Relaxed point defects in InGa2Te3 (C2/m)

Each is one defect in a periodic cell, named by the atoms that it adds and removes. Nearby atoms may have rearranged, and its site needn't be the most stable one. Unless it was free, the lattice is the bulk crystal's, which may come from another functional.

Cd in place of one In atom (CdGa16In7Te24, charge +1), relaxed in r2SCAN+rVV10:
48
Lattice="-8.942 -6.2279 -0.4266 -3.4574 4.1519 10.2373 -5.4846 6.2279 -10.6639" pbc="T T T"
Ga -11.215 0.047 -8.01
Te -9.569 2.082 -7.578
Te -5.969 4.084 -7.459
Cd -13.548 -0.068 -6.612
In -9.965 6.241 -4.854
In -10.013 -2.065 -4.754
In -9.999 2.098 -4.769
Te -13.916 -0.02 -3.871
Te -13.95 4.155 -3.905
Te -8.424 4.179 -3.664
Te -8.406 8.313 -3.7
Te -8.449 0.014 -3.649
Ga -12.305 2.08 -3.571
Ga -12.313 -2.108 -3.548
Te -5.005 2.037 -3.461
Ga -9.741 -4.15 -1.362
Ga -9.738 8.306 -1.367
Ga -9.797 0.014 -1.316
Ga -9.775 4.159 -1.336
Te -11.461 6.24 -1.083
Te -11.466 -2.102 -1.041
Te -11.501 2.086 -1.04
Te -2.496 -0.003 -0.654
Te -15.358 4.159 -0.29
Te -6.398 -2.008 0.214
Te -6.42 6.202 0.231
Te -6.453 2.092 0.255
Ga -8.083 -4.107 0.413
Ga -8.122 8.27 0.447
Ga -8.165 0.015 0.495
Ga -8.174 4.143 0.5
Ga -5.61 -1.971 2.742
Te -13.075 2.103 2.692
Te -9.324 -4.142 2.787
Te -9.508 -0.002 2.844
Ga -5.618 2.076 2.783
Te -9.528 4.088 2.836
Ga -5.662 6.159 2.769
Te -3.892 0.04 3.033
Te -3.92 4.143 3.043
In -7.906 -2.04 4
In -7.926 2.055 4.006
In -7.973 6.15 3.995
In -4.475 4.156 5.815
Te -11.876 0.021 6.53
Te -8.455 2.066 6.786
Ga -6.779 0.004 7.043
Ga -6.77 4.13 7.055

Cd in place of one In atom (CdGa16In7Te24, atomic moments summing to 0.6 μB), loosely relaxed in r2SCAN+rVV10:
48
Lattice="-8.942 -6.2279 -0.4266 -3.4574 4.1519 10.2373 -5.4846 6.2279 -10.6639" pbc="T T T"
Ga -11.239 0.027 -7.875
Ga -11.102 4.191 -7.902
Te -9.502 2.077 -7.609
Te -6.003 4.096 -7.438
Cd -13.531 -0.045 -6.587
In -9.969 6.241 -4.856
In -10.01 -2.064 -4.817
In -10.006 2.089 -4.822
Te -13.951 4.147 -3.893
Te -13.961 -0.016 -3.827
Te -8.441 0.016 -3.683
Te -8.432 4.167 -3.681
Te -8.419 8.322 -3.701
Ga -12.304 -2.071 -3.594
Ga -12.306 2.054 -3.602
Te -5.009 2.053 -3.455
Ga -9.733 -4.146 -1.36
Ga -9.735 8.306 -1.355
Ga -9.765 0.007 -1.343
Ga -9.756 4.156 -1.341
Te -11.454 -2.089 -1.077
Te -11.469 2.079 -1.075
Te -11.458 6.23 -1.095
Te -2.505 0 -0.677
Te -15.37 4.158 -0.211
Te -6.426 -2.046 0.234
Te -6.446 2.089 0.254
Te -6.433 6.225 0.254
Ga -8.123 -4.146 0.462
Ga -8.158 0.005 0.49
Ga -8.159 4.157 0.5
Ga -8.139 8.3 0.483
Te -12.973 2.1 2.644
Te -9.415 -4.148 2.801
Te -9.48 -0.008 2.841
Ga -5.617 2.078 2.78
Te -9.488 4.113 2.842
Ga -5.638 6.211 2.786
Te -3.924 0.022 3.029
Te -3.937 4.156 3.034
In -7.922 -2.088 3.997
In -7.919 2.058 4.007
In -7.95 6.203 4.001
In -4.487 4.162 5.808
Te -11.884 0.021 6.527
Te -8.459 2.061 6.784
Ga -6.782 -0.006 7.037
Ga -6.784 4.144 7.038
